Relaxed structures from a DFT study of Ti on B's site in free-standing monolayer h-BN

They can include metastable forms and reference structures, such as a clean host or a free molecule. Learned potentials proposed many of the starting structures, and made any amorphous part.

A slab (B80N81Ti, charge -1, net moment 2 μB), relaxed in r2SCAN+rVV10:
162
Lattice="22.4948 0 0 -11.2474 19.4811 0 0 0 16" pbc="T T F"
B -2.498 8.656 6.942
B 0.001 8.655 6.948
N -4.999 10.101 6.928
N -2.499 10.101 6.896
N 0.001 10.1 6.895
N 2.5 10.101 6.919
B -3.749 10.822 6.902
B -1.249 10.821 6.881
B 1.251 10.821 6.893
B 3.75 10.822 6.932
N -3.749 12.265 6.889
N -1.249 12.265 6.859
N 1.251 12.265 6.871
N 3.75 12.266 6.919
B -4.999 12.988 6.931
B -2.499 12.987 6.872
B 0.001 12.987 6.861
B 2.501 12.987 6.893
N -2.499 14.43 6.876
N 0.001 14.43 6.86
N 2.501 14.43 6.896
B -3.75 15.153 6.923
B -1.249 15.152 6.873
B 1.252 15.152 6.882
B 3.752 15.153 6.949
N -1.249 16.595 6.89
N 1.251 16.595 6.898
B -2.5 17.317 6.932
B 0.001 17.317 6.903
B 2.502 17.317 6.944
N 0 18.76 6.929
B 7.497 -0.001 7.038
B 9.997 0 6.957
B 12.499 0 6.958
B 14.999 -0.001 7.041
N 9.996 1.443 6.984
N 12.498 1.443 6.982
B 8.743 2.163 7.029
B 11.247 2.163 6.987
B 13.751 2.163 7.022
N 8.746 3.607 7.04
N 11.247 3.607 7.002
N 13.748 3.607 7.027
B 9.995 4.328 7.019
B 12.498 4.328 7.011
N 9.997 5.772 7.02
N 12.497 5.772 7.01
N 14.997 5.772 7.026
B -3.747 6.492 7.04
B 8.745 6.493 7.03
B 11.247 6.494 7.014
B 13.748 6.493 7.01
B 16.25 6.491 7.021
N -3.749 7.937 6.968
N -1.249 7.937 6.971
N 1.25 7.936 6.984
N 3.749 7.936 7
N 6.248 7.936 7.014
N 8.747 7.937 7.022
N 11.247 7.938 7.019
N 13.747 7.937 7.001
N 16.247 7.936 6.98
B -4.998 8.657 6.957
B 2.499 8.656 6.965
B 4.998 8.657 6.991
B 7.497 8.659 7.015
B 9.997 8.661 7.029
B 12.497 8.661 7.018
B 14.997 8.659 6.986
N 4.999 10.101 6.962
N 7.499 10.103 7.014
N 12.497 10.103 7.039
N 14.996 10.103 6.983
B -6.249 10.824 6.955
B 6.249 10.825 6.991
B 13.746 10.828 7.028
N -6.248 12.265 6.963
N 6.249 12.266 7
B -7.498 12.989 7.037
B 5.001 12.989 6.966
N -4.997 14.429 6.95
N 4.999 14.43 6.985
B -6.249 15.153 7.044
N -3.747 16.594 6.951
N 3.749 16.595 6.972
B -5 17.316 7.044
N -2.498 18.759 6.964
N 2.499 18.76 6.97
N 7.495 1.442 7.07
N 14.999 1.443 7.063
B 16.255 2.162 7.147
N 6.246 3.606 7.142
N 16.247 3.607 7.119
B 7.492 4.326 7.077
B 15.001 4.327 7.055
B 17.503 4.323 7.146
N -2.502 5.777 7.096
N 0 5.776 7.132
N 2.5 5.775 7.123
N 4.997 5.769 7.095
N 7.497 5.771 7.052
N 17.497 5.77 7.062
B -1.248 6.491 7.064
B 1.249 6.491 7.078
B 3.746 6.491 7.071
B 6.244 6.49 7.052
N 9.998 10.103 7.052
B 8.749 10.829 7.052
B 11.247 10.83 7.076
N 8.75 12.27 7.095
N 11.248 12.269 7.141
N 13.746 12.269 7.069
B 7.499 12.991 7.071
N -7.494 14.425 7.086
N 7.497 14.428 7.123
B 6.251 15.154 7.079
N -6.242 16.591 7.103
N 6.245 16.593 7.133
B 5.002 17.317 7.066
N -4.992 18.758 7.087
N 4.993 18.759 7.098
B 6.238 2.16 7.161
B -2.499 4.334 7.241
B 4.99 4.321 7.175
B 10 12.999 7.175
B 12.496 12.998 7.16
B -8.742 15.149 7.237
B -6.242 19.477 7.238
B 6.244 19.479 7.242
N 4.997 1.442 7.276
N 17.496 1.444 7.264
N 3.747 3.604 7.291
N 18.745 3.607 7.263
B -0.001 4.333 7.308
B 2.496 4.33 7.266
N 10 14.434 7.29
N 12.498 14.432 7.275
B 8.745 15.154 7.267
B -7.491 17.312 7.285
B 7.494 17.315 7.309
B 3.733 2.153 7.411
B 18.758 2.158 7.393
N -1.261 3.633 7.376
N 1.257 3.628 7.395
B 11.249 15.172 7.411
N -8.727 16.572 7.367
N 8.734 16.579 7.395
N -7.468 18.753 7.367
N 7.47 18.757 7.378
N 2.505 1.441 7.665
N 19.985 1.449 7.653
B -1.248 2.211 7.713
B 1.236 2.199 7.72
N 11.252 16.591 7.665
B -9.948 17.295 7.72
B 9.961 17.311 7.721
B -8.705 19.448 7.72
B 8.709 19.457 7.714
N -0.011 1.623 8.066
N -9.819 18.656 8.084
N 9.837 18.68 8.066
Ti -11.233 19.473 9.141

A slab (B80N81Ti, charge -1, net moment 2 μB), relaxed in HSE06:
162
Lattice="22.4557 0 0 -11.2278 19.4472 0 0 0 16" pbc="T T F"
B -2.494 8.641 6.936
B 0 8.64 6.94
N -4.99 10.083 6.922
N -2.495 10.083 6.89
N 0.001 10.083 6.887
N 2.496 10.083 6.91
B -3.743 10.803 6.896
B -1.247 10.802 6.873
B 1.248 10.803 6.884
B 3.743 10.804 6.923
N -3.742 12.244 6.884
N -1.247 12.244 6.852
N 1.248 12.244 6.863
N 3.743 12.244 6.911
B -4.991 12.966 6.926
B -2.495 12.965 6.866
B 0.001 12.964 6.853
B 2.497 12.965 6.885
N -4.989 14.404 6.947
N -2.495 14.405 6.871
N 0.001 14.405 6.853
N 2.496 14.405 6.888
B -3.744 15.126 6.919
B -1.248 15.126 6.867
B 1.249 15.126 6.875
B 3.745 15.127 6.941
N -3.741 16.565 6.948
N -1.247 16.566 6.885
N 1.248 16.566 6.892
B -2.497 17.287 6.928
B 0.001 17.287 6.898
B 2.498 17.287 6.939
N 0 18.727 6.925
B 7.483 -0.001 7.036
B 9.979 0 6.953
B 12.477 0 6.954
B 14.973 -0.001 7.039
N 9.979 1.44 6.981
N 12.476 1.441 6.979
B 8.727 2.159 7.026
B 11.227 2.16 6.984
B 13.727 2.159 7.02
N 8.731 3.601 7.036
N 11.227 3.601 6.999
N 13.724 3.601 7.025
B 9.978 4.32 7.015
B 12.476 4.32 7.008
N 7.483 5.761 7.046
N 9.979 5.762 7.015
N 12.475 5.762 7.007
N 14.971 5.761 7.024
B -3.741 6.481 7.036
B 6.233 6.478 7.045
B 8.73 6.481 7.024
B 11.227 6.483 7.01
B 13.724 6.482 7.007
B 16.222 6.479 7.018
N -3.743 7.923 6.963
N -1.247 7.923 6.964
N 1.248 7.923 6.975
N 3.743 7.923 6.991
N 6.237 7.922 7.007
N 8.732 7.923 7.016
N 11.227 7.924 7.014
N 13.723 7.923 6.997
N 16.218 7.922 6.976
B -4.989 8.642 6.952
B 2.494 8.641 6.957
B 4.989 8.642 6.982
B 7.484 8.644 7.008
B 9.979 8.646 7.024
B 12.475 8.646 7.013
B 14.971 8.644 6.982
N 4.99 10.083 6.954
N 7.486 10.085 7.007
N 9.98 10.086 7.045
N 12.475 10.086 7.034
N 14.97 10.085 6.978
B -6.238 10.805 6.951
B 6.238 10.806 6.983
B 8.734 10.81 7.045
B 13.722 10.809 7.023
N -6.237 12.244 6.958
N 6.238 12.245 6.991
B -7.485 12.967 7.033
B 4.992 12.967 6.957
N 4.99 14.405 6.977
B -6.238 15.127 7.042
N 3.743 16.566 6.966
B -4.991 17.286 7.043
N -2.494 18.727 6.961
N 2.495 18.727 6.966
N 7.482 1.44 7.067
N 14.973 1.44 7.061
B 16.227 2.157 7.146
N 6.235 3.6 7.137
N 16.219 3.601 7.118
B 7.479 4.318 7.071
B 14.975 4.319 7.053
B 17.473 4.315 7.145
N -2.498 5.767 7.092
N 0 5.767 7.124
N 2.496 5.765 7.114
N 4.988 5.759 7.087
N 17.467 5.76 7.059
B -1.247 6.48 7.058
B 1.246 6.48 7.069
B 3.74 6.48 7.063
B 11.228 10.811 7.07
N 8.734 12.248 7.087
N 11.228 12.247 7.135
N 13.722 12.247 7.064
B 7.486 12.968 7.063
N -7.481 14.4 7.084
N 7.483 14.403 7.115
B 6.24 15.128 7.071
N -6.232 16.563 7.103
N 6.234 16.564 7.126
B 4.993 17.287 7.061
N -4.984 18.726 7.086
N 4.985 18.726 7.095
B 6.227 2.156 7.158
B -2.495 4.327 7.239
B 4.981 4.313 7.168
B 9.983 12.977 7.168
B 12.474 12.976 7.155
B -8.727 15.122 7.235
B -6.233 19.443 7.238
B 6.234 19.445 7.241
N 4.988 1.439 7.273
N 17.466 1.441 7.266
N 3.741 3.598 7.284
N 18.712 3.601 7.265
B -0.001 4.326 7.302
B 2.492 4.324 7.258
N 9.982 14.408 7.284
N 12.475 14.407 7.271
B 8.73 15.127 7.259
B -7.478 17.282 7.286
B 7.481 17.285 7.304
B 3.725 2.149 7.408
B 18.726 2.153 7.397
N -1.259 3.628 7.376
N 1.255 3.623 7.388
B 11.229 15.145 7.407
N -8.713 16.543 7.367
N 8.718 16.549 7.388
N -7.456 18.721 7.369
N 7.457 18.723 7.377
N 2.5 1.439 7.664
N 19.951 1.446 7.658
B -1.245 2.21 7.718
B 1.235 2.199 7.721
N 11.232 16.561 7.664
B -9.931 17.265 7.721
B 9.942 17.278 7.72
B -8.692 19.414 7.722
B 8.694 19.42 7.718
N -0.009 1.628 8.075
N -9.804 18.623 8.09
N 9.818 18.642 8.072
Ti -11.214 19.444 9.148

A slab (B80N81Ti, charge -2, net moment 1 μB), relaxed in r2SCAN+rVV10:
162
Lattice="22.4948 0 0 -11.2474 19.4811 0 0 0 16" pbc="T T F"
B -2.499 8.657 6.932
B 0 8.657 6.924
B 2.499 8.657 6.931
N -4.999 10.101 6.926
N -2.5 10.101 6.89
N 0 10.101 6.878
N 2.5 10.101 6.89
N 4.999 10.101 6.925
B -3.75 10.823 6.902
B -1.25 10.822 6.874
B 1.25 10.822 6.873
B 3.75 10.823 6.901
N -3.75 12.266 6.897
N -1.25 12.266 6.862
N 1.25 12.266 6.861
N 3.749 12.266 6.896
B -5 12.989 6.942
B -2.501 12.988 6.882
B 0 12.988 6.862
B 2.5 12.988 6.881
B 5 12.989 6.94
N -2.5 14.431 6.897
N 0 14.431 6.873
N 2.5 14.431 6.896
B -3.751 15.153 6.949
B -1.251 15.153 6.894
B 1.25 15.153 6.893
B 3.751 15.153 6.947
N -1.25 16.595 6.92
N 1.25 16.595 6.92
B 0 17.317 6.931
B 9.996 -0.001 6.988
B 12.499 -0.001 6.987
N 9.996 1.442 7.009
N 12.499 1.442 7.009
B 8.742 2.162 7.047
B 11.247 2.162 7.009
B 13.752 2.162 7.046
N 8.746 3.606 7.044
N 11.247 3.606 7.014
N 13.749 3.606 7.044
B 9.995 4.326 7.021
B 12.499 4.326 7.02
N 7.496 5.77 7.032
N 9.997 5.771 7.009
N 12.498 5.771 7.009
N 14.998 5.77 7.032
B -3.748 6.493 7.035
B -1.249 6.493 7.044
B 1.249 6.493 7.044
B 3.748 6.493 7.035
B 6.244 6.489 7.023
B 8.746 6.491 7.009
B 11.247 6.492 7.004
B 13.749 6.491 7.009
B 16.25 6.489 7.023
N -3.75 7.937 6.962
N -1.25 7.938 6.952
N 1.25 7.938 6.952
N 3.75 7.937 6.961
N 6.248 7.935 6.977
N 8.747 7.935 6.992
N 11.247 7.936 6.999
N 13.747 7.936 6.992
N 16.247 7.935 6.978
B -4.998 8.657 6.953
B 4.998 8.657 6.952
B 7.497 8.658 6.979
B 9.997 8.659 7
B 12.497 8.659 7
B 14.997 8.658 6.979
N 7.499 10.101 6.973
N 9.998 10.101 7.016
N 12.497 10.101 7.016
N 14.996 10.101 6.974
B -6.249 10.823 6.953
B 6.249 10.823 6.952
B 8.749 10.826 7.012
B 11.247 10.827 7.045
B 13.746 10.826 7.013
N -6.249 12.265 6.966
N 6.248 12.265 6.964
B -7.499 12.989 7.036
B 7.498 12.989 7.034
N -4.999 14.43 6.971
N 4.999 14.43 6.969
N -3.75 16.595 6.985
N 3.749 16.595 6.983
B -2.502 17.317 6.966
B 2.502 17.317 6.964
N -2.5 18.759 6.999
N 0 18.76 6.961
N 2.5 18.759 6.997
B 7.494 -0.002 7.069
B 15 -0.002 7.067
N 7.494 1.442 7.091
N 15.001 1.442 7.09
N 6.246 3.606 7.137
N 16.249 3.606 7.136
B 7.492 4.325 7.069
B 15.002 4.325 7.069
N -2.502 5.778 7.086
N 0 5.778 7.103
N 2.502 5.778 7.086
N 4.997 5.769 7.065
N 17.498 5.769 7.065
N 8.749 12.267 7.054
N 11.247 12.266 7.109
N 13.745 12.267 7.055
B 9.999 12.995 7.138
B 12.495 12.995 7.138
N -7.496 14.426 7.094
N 7.495 14.426 7.091
B -6.25 15.154 7.063
B 6.25 15.153 7.061
N -6.246 16.592 7.131
N 6.245 16.592 7.129
B -5.002 17.316 7.078
B 5.002 17.316 7.076
N -4.997 18.759 7.122
N 4.996 18.758 7.12
B 6.237 2.16 7.172
B 16.257 2.16 7.17
B -2.499 4.336 7.237
B 2.499 4.336 7.238
B 4.99 4.322 7.157
B 17.505 4.322 7.156
B -8.744 15.149 7.237
B 8.743 15.148 7.234
N 4.995 1.442 7.289
N 17.5 1.442 7.286
N 3.747 3.606 7.274
N 18.748 3.606 7.272
B 0 4.337 7.286
N 9.998 14.429 7.256
N 12.496 14.429 7.257
B -7.495 17.314 7.306
B 7.495 17.313 7.303
B -6.249 19.477 7.265
B 6.249 19.477 7.262
B 3.731 2.156 7.411
B 18.764 2.155 7.408
N -1.26 3.636 7.368
N 1.26 3.636 7.369
B 11.247 15.164 7.387
N -8.732 16.572 7.375
N 8.732 16.572 7.372
N -7.478 18.755 7.393
N 7.478 18.755 7.391
N 11.247 16.582 7.649
N 2.5 1.448 7.666
N 19.994 1.448 7.663
B -1.243 2.218 7.721
B 1.244 2.218 7.722
B -9.957 17.294 7.711
B 9.957 17.293 7.709
B -8.725 19.452 7.72
B 8.725 19.452 7.717
N 0 1.648 8.088
N -9.85 18.66 8.065
N 9.849 18.659 8.064
Ti -0.002 0.015 9.139

A slab (B80N81Ti, charge -2, net moment 1 μB), relaxed in HSE06:
162
Lattice="22.4557 0 0 -11.2278 19.4472 0 0 0 16" pbc="T T F"
N -1.248 12.245 6.846
N 1.248 12.245 6.847
B 0 12.965 6.846
N -1.247 7.923 6.947
N 1.248 7.923 6.948
B -2.495 8.641 6.926
B 0 8.641 6.918
B 2.496 8.641 6.928
N -4.99 10.083 6.921
N -2.495 10.084 6.88
N 0 10.084 6.867
N 2.496 10.084 6.883
N 4.991 10.083 6.924
B -3.744 10.803 6.893
B -1.248 10.803 6.862
B 1.248 10.803 6.863
B 3.744 10.803 6.896
N -3.743 12.245 6.885
N 3.744 12.245 6.888
B -4.993 12.966 6.933
B -2.497 12.966 6.868
B 2.497 12.965 6.87
B 4.993 12.966 6.936
N -2.496 14.406 6.88
N 0 14.406 6.854
N 2.496 14.406 6.882
B -3.745 15.127 6.935
B -1.249 15.127 6.877
B 1.249 15.127 6.877
B 3.746 15.127 6.937
N -1.248 16.567 6.903
N 1.248 16.567 6.903
B 0 17.288 6.916
N 0 18.727 6.948
B 9.979 0.001 6.978
B 12.477 0.001 6.978
N 9.979 1.44 7.004
N 12.477 1.44 7.004
B 8.728 2.159 7.044
B 11.228 2.16 7.006
B 13.729 2.159 7.043
N 8.731 3.6 7.047
N 11.228 3.6 7.016
N 13.725 3.6 7.045
B 9.979 4.32 7.025
B 12.477 4.32 7.024
N 7.484 5.76 7.038
N 9.98 5.761 7.018
N 12.476 5.761 7.017
N 14.972 5.76 7.036
B -3.741 6.481 7.036
B -1.247 6.481 7.045
B 1.247 6.481 7.046
B 3.742 6.481 7.038
B 6.235 6.478 7.028
B 8.731 6.48 7.017
B 11.228 6.481 7.012
B 13.725 6.48 7.015
B 16.222 6.478 7.025
N -3.743 7.923 6.959
N 3.743 7.923 6.962
N 6.237 7.921 6.983
N 8.733 7.922 7.002
N 11.228 7.922 7.01
N 13.724 7.922 7
N 16.219 7.921 6.98
B -4.99 8.641 6.951
B 4.991 8.641 6.954
B 7.486 8.642 6.987
B 9.981 8.644 7.011
B 12.476 8.644 7.01
B 14.971 8.642 6.984
N 7.486 10.084 6.981
N 9.981 10.084 7.028
N 12.475 10.084 7.027
N 14.97 10.084 6.978
B -6.239 10.804 6.952
B 6.239 10.804 6.955
B 8.735 10.807 7.022
B 13.722 10.807 7.02
N -6.238 12.244 6.962
N 6.238 12.244 6.965
B -7.486 12.966 7.037
B 7.487 12.966 7.039
N -4.99 14.405 6.96
N 4.991 14.405 6.963
N -3.743 16.566 6.971
N 3.743 16.566 6.972
B -2.498 17.288 6.951
B 2.498 17.288 6.952
N -2.496 18.727 6.986
N 2.496 18.727 6.987
B 7.482 0 7.061
B 14.974 -0.001 7.061
N 7.481 1.44 7.087
N 14.975 1.44 7.086
N 6.235 3.6 7.139
N 16.221 3.599 7.137
B 7.48 4.318 7.073
B 14.976 4.318 7.071
N -2.497 5.767 7.088
N 0 5.768 7.107
N 2.497 5.767 7.089
N 4.988 5.759 7.069
N 17.468 5.759 7.067
B 11.228 10.808 7.057
N 8.734 12.246 7.064
N 11.228 12.245 7.121
N 13.722 12.246 7.062
B 9.983 12.973 7.15
B 12.474 12.973 7.149
N -7.482 14.401 7.093
N 7.483 14.401 7.096
B -6.24 15.127 7.058
B 6.24 15.127 7.06
N -6.235 16.564 7.125
N 6.235 16.564 7.126
B -4.993 17.287 7.068
B 4.994 17.287 7.069
N -4.988 18.726 7.113
N 4.988 18.726 7.114
B 6.227 2.157 7.17
B 16.229 2.157 7.169
B -2.495 4.328 7.242
B 2.495 4.328 7.243
B 4.982 4.314 7.161
B 17.474 4.314 7.159
B -8.729 15.122 7.243
B 8.729 15.122 7.244
N 4.986 1.44 7.288
N 17.47 1.44 7.286
N 3.741 3.6 7.278
N 18.716 3.6 7.276
B 0 4.329 7.294
N 9.981 14.405 7.269
N 12.475 14.405 7.268
B -7.482 17.283 7.306
B 7.482 17.283 7.307
B -6.237 19.444 7.262
B 6.238 19.444 7.261
B 3.725 2.152 7.414
B 18.731 2.152 7.413
N -1.257 3.629 7.376
N 1.258 3.63 7.377
B 11.228 15.139 7.401
N -8.716 16.543 7.38
N 8.716 16.543 7.38
N -7.463 18.722 7.393
N 7.464 18.722 7.393
N 2.497 1.445 7.672
N 19.959 1.445 7.672
B -1.24 2.214 7.731
B 1.241 2.214 7.732
N 11.228 16.554 7.665
B -9.937 17.264 7.723
B 9.938 17.264 7.723
B -8.706 19.418 7.727
B 8.706 19.418 7.727
N 0 1.646 8.103
N -9.825 18.627 8.08
N 9.825 18.627 8.079
Ti 0 0.011 9.154

A slab (B80N81Ti, charge +1), relaxed in rev-vdW-DF2:
162
Lattice="22.5838 0 0 -11.2919 19.5581 0 0 0 16" pbc="T T F"
Ti 0.002 0.001 7.06
N 0 1.6 7.944
N -9.906 18.758 7.944
N 9.907 18.759 7.939
B -1.286 2.233 8.248
B -10.001 17.328 8.249
B 10.002 17.328 8.244
B 8.715 19.556 8.244
N 2.519 1.454 8.298
N 20.066 1.454 8.293
B 1.286 2.233 8.25
N 11.292 16.65 8.293
B -8.715 19.556 8.251
B 3.779 2.182 8.521
B 18.805 2.182 8.515
N -1.267 3.647 8.476
N 1.267 3.647 8.477
B 0 4.369 8.541
B 11.292 15.194 8.515
N -8.766 16.638 8.477
N 8.766 16.637 8.467
B -7.508 17.374 8.543
B 7.508 17.374 8.529
N -7.5 18.831 8.479
N 7.5 18.831 8.467
B 5.043 0.004 8.617
B 17.54 0.004 8.605
N 5.023 1.452 8.621
N 17.561 1.452 8.612
N 3.768 3.624 8.62
N 18.815 3.624 8.617
B 2.525 4.366 8.615
B 20.059 4.366 8.614
N 10.038 14.482 8.611
N 12.546 14.483 8.617
B 8.773 15.189 8.604
B 13.81 15.189 8.615
B 6.28 2.178 8.743
B 16.303 2.178 8.736
B 5.026 4.35 8.741
B 17.558 4.35 8.74
N -2.514 5.801 8.732
N 0 5.8 8.686
N 2.514 5.801 8.73
B 10.037 13.03 8.734
B 12.546 13.03 8.74
N -7.525 14.481 8.734
N 7.525 14.48 8.718
B 6.268 15.205 8.737
N -6.269 16.658 8.688
N 6.269 16.658 8.672
B 5.01 17.384 8.738
N -5.011 18.835 8.734
N 5.011 18.835 8.72
B 7.536 0.003 8.807
B 15.047 0.002 8.796
N 7.528 1.451 8.812
N 15.055 1.45 8.804
N 6.275 3.623 8.781
N 16.309 3.623 8.778
N 5.02 5.794 8.809
N 17.563 5.794 8.812
B -1.258 6.527 8.752
B 1.258 6.527 8.75
B 3.77 6.525 8.803
B 18.813 6.525 8.808
N -1.255 7.968 8.834
N 1.255 7.968 8.831
N 8.784 12.313 8.801
N 11.292 12.312 8.776
N 13.8 12.313 8.812
B 7.526 13.03 8.793
B 15.058 13.03 8.809
N -5.019 14.487 8.837
N 5.019 14.487 8.818
B -6.269 15.205 8.755
B 3.762 15.211 8.844
N -3.764 16.661 8.835
N 3.763 16.661 8.819
B -5.011 17.384 8.754
B 10.039 0.002 8.892
B 12.545 0.002 8.887
N 12.547 1.45 8.895
N 10.037 1.45 8.899
B 8.785 2.176 8.871
B 11.292 2.175 8.911
B 13.799 2.176 8.866
N 8.783 3.623 8.889
N 11.292 3.623 8.925
N 13.801 3.622 8.887
B 7.532 4.348 8.857
B 10.038 4.348 8.921
B 12.546 4.347 8.921
B 15.052 4.348 8.857
N 7.529 5.795 8.887
N 10.037 5.795 8.934
N 12.546 5.795 8.935
N 15.055 5.795 8.891
B 6.277 6.52 8.868
B 8.784 6.52 8.92
B 11.292 6.519 8.94
B 13.8 6.519 8.924
B 16.307 6.52 8.874
N -3.766 7.969 8.868
N 3.766 7.969 8.859
N 6.274 7.967 8.894
N 8.783 7.968 8.922
N 11.292 7.968 8.934
N 13.8 7.968 8.929
N 16.309 7.967 8.905
B -2.511 8.694 8.873
B 0 8.695 8.857
B 2.511 8.694 8.865
B 5.021 8.693 8.887
B 7.53 8.692 8.907
B 10.038 8.691 8.919
B 12.546 8.691 8.923
B 15.054 8.691 8.918
B 17.562 8.693 8.899
N -5.02 10.141 8.912
N -2.51 10.141 8.908
N 0 10.14 8.9
N 2.51 10.141 8.898
N 5.02 10.141 8.897
N 7.529 10.141 8.891
N 10.038 10.141 8.884
N 12.546 10.141 8.889
N 15.054 10.141 8.905
B -3.765 10.865 8.913
B -1.255 10.866 8.913
B 1.255 10.866 8.908
B 3.765 10.865 8.899
B 6.274 10.863 8.883
B 8.783 10.862 8.863
B 11.292 10.861 8.855
B 13.8 10.862 8.874
B 16.31 10.863 8.899
N -6.274 12.312 8.869
N -3.765 12.314 8.909
N -1.255 12.314 8.925
N 1.255 12.314 8.918
N 3.765 12.314 8.893
N 6.273 12.312 8.85
B -5.018 13.036 8.875
B -2.509 13.038 8.915
B 0 13.039 8.923
B 2.509 13.038 8.903
B 5.018 13.036 8.856
N -2.51 14.488 8.902
N 0 14.488 8.92
N 2.51 14.488 8.89
B -3.762 15.211 8.86
B -1.254 15.212 8.911
B 1.254 15.212 8.904
N -1.255 16.661 8.902
N 1.255 16.661 8.896
B -2.507 17.386 8.87
B 0 17.386 8.903
B 2.507 17.386 8.859
N -2.508 18.835 8.863
N 0 18.835 8.901
N 2.508 18.835 8.854
